Relaxed crystal structures

RhPt2Bi4 (C2/m), relaxed in r2SCAN:
{"group": "C2/m", "cell": {"a": 13.268, "b": 4.18, "c": 7.127, "beta": 120.86}, "sites": [["Rh", "2a", 0, 0, 0], ["Pt", "4i", 0.2541, 0, 0.2676], ["Bi", "4i", 0.1175, 0, 0.459], ["Bi", "4i", 0.374, 0, 0.0368]]}

CaPd3Bi2 (C2/m), relaxed in r2SCAN:
{"group": "C2/m", "cell": {"a": 16.87, "b": 4.753, "c": 6.655, "beta": 99.62}, "sites": [["Ca", "4i", 0.1198, 0, 0.1585], ["Pd", "4i", 0.0679, 0, 0.6491], ["Pd", "4i", 0.2959, 0, 0.1008], ["Pd", "4i", 0.3673, 0, 0.5094], ["Bi", "4i", 0.2304, 0, 0.6971], ["Bi", "4i", 0.4837, 0, 0.2303]]}

SrPd3Bi2 (C2/m), relaxed in r2SCAN:
{"group": "C2/m", "cell": {"a": 17.139, "b": 4.815, "c": 6.735, "beta": 99.96}, "sites": [["Sr", "4i", 0.1181, 0, 0.1555], ["Pd", "4i", 0.069, 0, 0.6383], ["Pd", "4i", 0.2955, 0, 0.1006], ["Pd", "4i", 0.3663, 0, 0.5038], ["Bi", "4i", 0.2301, 0, 0.6982], ["Bi", "4i", 0.4809, 0, 0.2399]]}
